Relaxed point defects in FeCo7 (Fm-3m)

Each is one defect in a periodic cell, named by the atoms that it adds and removes. Nearby atoms may have rearranged, and its site needn't be the most stable one. Unless it was free, the lattice is the bulk crystal's, which may come from another functional.

Cd in place of one Fe atom (CdCo56Fe7, net moment 118.9 μB), relaxed in r2SCAN:
64
Lattice="7.0513 0 -7.0513 -7.0513 -7.0513 0 0 7.0513 -7.0513" pbc="T T T"
Co 3.534 1.769 -12.334
Co 1.769 3.534 -12.334
Co 5.282 3.518 -12.334
Co 3.518 5.282 -12.334
Co 0 0 -10.578
Co 1.769 1.769 -10.569
Co 5.282 1.769 -10.585
Co 3.526 3.526 -10.577
Co 1.769 5.282 -10.585
Co 5.282 5.282 -10.569
Co 0 -1.763 -8.815
Co -1.763 0 -8.815
Co 1.763 0 -8.815
Co 0 1.763 -8.815
Co 3.518 1.769 -8.82
Co 1.769 3.518 -8.82
Co 5.282 3.534 -8.82
Co 3.534 5.282 -8.82
Co 0 -3.526 -7.051
Co -1.763 -1.763 -7.051
Co 1.763 -1.763 -7.051
Co -3.526 0 -7.051
Fe 0 0 -7.051
Co 3.526 0 -7.051
Co -1.763 1.763 -7.051
Co 1.763 1.763 -7.051
Co 5.234 1.817 -7.051
Co 0 3.526 -7.051
Fe 3.526 3.526 -7.051
Co 1.817 5.234 -7.051
Co -3.534 -5.282 -5.282
Co -5.282 -3.534 -5.282
Co -1.769 -3.518 -5.282
Co -3.518 -1.769 -5.282
Co 0 -1.763 -5.288
Co -1.763 0 -5.288
Co 1.763 0 -5.288
Co 0 1.763 -5.288
Co 0 -5.234 -5.234
Co -5.234 0 -5.234
Co 5.234 0 -5.234
Co 0 5.234 -5.234
Co -5.282 -5.282 -3.534
Co -1.769 -5.282 -3.518
Co -3.526 -3.526 -3.526
Fe 0 -3.526 -3.526
Co -5.282 -1.769 -3.518
Co -1.769 -1.769 -3.534
Fe -3.526 0 -3.526
Co 0 0 -3.525
Fe 3.526 0 -3.526
Fe 0 3.526 -3.526
Co -3.518 -5.282 -1.769
Co -5.282 -3.518 -1.769
Co -1.769 -3.534 -1.769
Co -3.534 -1.769 -1.769
Co 0 -1.817 -1.817
Co -1.817 0 -1.817
Co 1.817 0 -1.817
Co 0 1.817 -1.817
Co -5.234 -5.234 0
Fe -3.526 -3.526 0
Co -1.817 -1.817 0
Cd 0 0 0

Cd in place of one Co atom (CdCo55Fe8, net moment 119.9 μB), relaxed in r2SCAN:
64
Lattice="7.0513 0 -7.0513 -7.0513 -7.0513 0 0 7.0513 -7.0513" pbc="T T T"
Co 0 -1.757 -12.337
Co 3.511 1.763 -12.34
Co 5.289 3.527 -12.338
Co 5.233 6.993 -12.333
Fe 0 -3.523 -10.574
Co 5.289 1.764 -10.575
Co 3.529 3.533 -10.57
Co 1.77 5.299 -10.568
Co 5.28 5.282 -10.57
Co 0 -0.062 -10.515
Co -1.818 1.756 -10.518
Co 1.818 1.756 -10.518
Co 0 -5.286 -8.809
Co 0 -1.763 -8.814
Co -1.772 -0.007 -8.808
Co 1.772 -0.007 -8.808
Co 0 1.76 -8.82
Co 3.526 1.763 -8.814
Co 1.77 3.534 -8.804
Co 5.28 3.533 -8.821
Co 3.525 5.289 -8.814
Co 1.77 7.043 -8.825
Co 0 -3.463 -7.114
Co -1.772 -1.756 -7.058
Co 1.772 -1.756 -7.058
Co -3.522 -0.007 -7.058
Fe 0 -0.003 -7.054
Co 3.522 -0.007 -7.058
Co -1.763 1.761 -7.053
Co 1.763 1.761 -7.053
Co 5.233 1.77 -7.11
Fe -3.508 3.533 -7.059
Co 0 3.527 -7.052
Fe 3.508 3.533 -7.059
Co 1.77 5.278 -7.06
Co -3.511 -5.289 -5.289
Cd 0 -5.289 -5.289
Co -5.289 -3.524 -5.287
Co -1.818 -3.467 -5.295
Co 1.818 -3.467 -5.295
Co -3.526 -1.763 -5.289
Co 0 -1.768 -5.291
Co 3.526 -1.763 -5.289
Co -5.233 -0.059 -5.282
Co -1.763 -0.002 -5.29
Co 1.763 -0.002 -5.29
Co 0 1.763 -5.289
Co -5.289 -5.287 -3.524
Co -3.529 -3.519 -3.519
Fe 0 -3.464 -3.464
Co -5.28 -1.769 -3.519
Co -1.77 -1.752 -3.517
Fe -3.508 -0.008 -3.518
Co 0 -0.001 -3.525
Fe 3.508 -0.008 -3.518
Co -3.526 -5.289 -1.763
Co -5.28 -3.519 -1.769
Co -1.77 -3.517 -1.752
Co -3.525 -1.763 -1.763
Co 0 -1.763 -1.763
Co -1.77 -0.009 -1.773
Co -5.233 -5.282 -0.059
Fe 0 -0.062 -0.062
Co -1.77 -1.773 -0.009
